Relaxed crystal structures

ZnGeN2 (Pna21), relaxed in r2SCAN+rVV10:
{"group": "Pna2_1", "cell": {"a": 5.433, "b": 6.409, "c": 5.176}, "sites": [["Zn", "4a", 0.0835, 0.6246, 0], ["Ge", "4a", 0.0768, 0.1254, 0.0007], ["N", "4a", 0.0663, 0.1103, 0.3596], ["N", "4a", 0.0976, 0.6401, 0.3925]]}

Mg2HgZn2Se5 (I-4m2), relaxed in r2SCAN+rVV10:
{"group": "I-4m2", "cell": {"a": 4.123, "c": 29.506}, "sites": [["Mg", "4e", 0, 0, 0.1987], ["Hg", "2a", 0, 0, 0], ["Zn", "4e", 0, 0, 0.3985], ["Se", "2c", 0, 0.5, 0.25], ["Se", "4f", 0, 0.5, 0.0562], ["Se", "4f", 0, 0.5, 0.6475]]}

ZnZrN2 (P3m1), relaxed in r2SCAN+rVV10:
{"group": "P3m1", "cell": {"a": 3.272, "c": 5.261}, "sites": [["Zn", "1a", 0, 0, 0], ["Zr", "1b", "1/3", "2/3", 0.4477], ["N", "1a", 0, 0, 0.6334], ["N", "1c", "2/3", "1/3", 0.1892]]}

ZnZrN2 (Pna21), relaxed in r2SCAN+rVV10:
{"group": "Pna2_1", "cell": {"a": 6.041, "b": 6.838, "c": 5.199}, "sites": [["Zn", "4a", 0.0829, 0.6258, 0], ["Zr", "4a", 0.0971, 0.1271, -0.0034], ["N", "4a", 0.083, 0.1217, 0.3987], ["N", "4a", 0.0725, 0.6239, 0.3921]]}

Cd2ZnTe3 (Imm2), relaxed in r2SCAN+rVV10:
{"group": "Imm2", "cell": {"a": 4.489, "b": 13.511, "c": 6.388}, "sites": [["Zn", "2a", 0, 0, 0], ["Cd", "4d", 0, 0.3361, -0.0018], ["Te", "2b", 0, 0.5, 0.7252], ["Te", "4d", 0, 0.1595, 0.7631]]}
